Relaxed crystal structures

Hf4MoTe4 (I4/m), relaxed in r2SCAN:
{"group": "I4/m", "cell": {"a": 10.494, "c": 3.856}, "sites": [["Mo", "2a", 0, 0, 0], ["Hf", "8h", 0.3184, 0.3823, 0], ["Te", "8h", 0.0591, 0.2844, 0]]}

Hf4TiTe4 (I4/m), relaxed in r2SCAN:
{"group": "I4/m", "cell": {"a": 10.526, "c": 3.867}, "sites": [["Ti", "2a", 0, 0, 0], ["Hf", "8h", 0.3142, 0.3732, 0], ["Te", "8h", 0.0538, 0.2823, 0]]}

Y4Te5 (I4/m), relaxed in r2SCAN:
{"group": "I4/m", "cell": {"a": 9.674, "c": 6.154}, "sites": [["Te", "2a", 0, 0, 0], ["Y", "8h", 0.0986, 0.2979, 0], ["Te", "8h", 0.4033, 0.2058, 0]]}

Np4Te5 (I4/m), relaxed in r2SCAN:
{"group": "I4/m", "cell": {"a": 9.978, "c": 6.328}, "sites": [["Te", "2a", 0, 0, 0], ["Np", "8h", 0.0995, 0.2964, 0], ["Te", "8h", 0.403, 0.2031, 0]]}

Ta5Te4 (I4/m), relaxed in PBEsol:
{"group": "I4/m", "cell": {"a": 10.216, "c": 3.627}, "sites": [["Ta", "2a", 0, 0, 0], ["Ta", "8h", 0.3146, 0.3789, 0], ["Te", "8h", 0.0585, 0.2912, 0]]}

Y4SbTe4 (I4/m), relaxed in PBEsol:
{"group": "I4/m", "cell": {"a": 9.521, "c": 6.113}, "sites": [["Sb", "2a", 0, 0, 0], ["Y", "8h", 0.0943, 0.2947, 0], ["Te", "8h", 0.4044, 0.2093, 0]]}

Y4SiTe4 (I4/m), relaxed in r2SCAN:
{"group": "I4/m", "cell": {"a": 9.599, "c": 6.215}, "sites": [["Si", "2a", 0, 0, 0], ["Y", "8h", 0.0921, 0.2783, 0], ["Te", "8h", 0.4059, 0.2029, 0]]}

ScHf4Te4 (I4/m), relaxed in PBEsol:
{"group": "I4/m", "cell": {"a": 10.715, "c": 3.698}, "sites": [["Sc", "2a", 0, 0, 0], ["Hf", "8h", 0.3061, 0.3645, 0], ["Te", "8h", 0.05, 0.2842, 0]]}

Sc4SiTe4 (I4/m), relaxed in r2SCAN:
{"group": "I4/m", "cell": {"a": 9.123, "c": 5.927}, "sites": [["Si", "2a", 0, 0, 0], ["Sc", "8h", 0.0917, 0.2744, 0], ["Te", "8h", 0.4039, 0.2007, 0]]}

Sc4SiTe4 (I4/m), relaxed in r2SCAN:
{"group": "I4/m", "cell": {"a": 11.096, "c": 3.777}, "sites": [["Si", "2a", 0, 0, 0], ["Sc", "8h", 0.3192, 0.4008, 0], ["Te", "8h", 0.0859, 0.2873, 0]]}

Sc4AsTe4 (I4/m), relaxed in r2SCAN:
{"group": "I4/m", "cell": {"a": 9.06, "c": 5.913}, "sites": [["As", "2a", 0, 0, 0], ["Sc", "8h", 0.0926, 0.2756, 0], ["Te", "8h", 0.4061, 0.2021, 0]]}
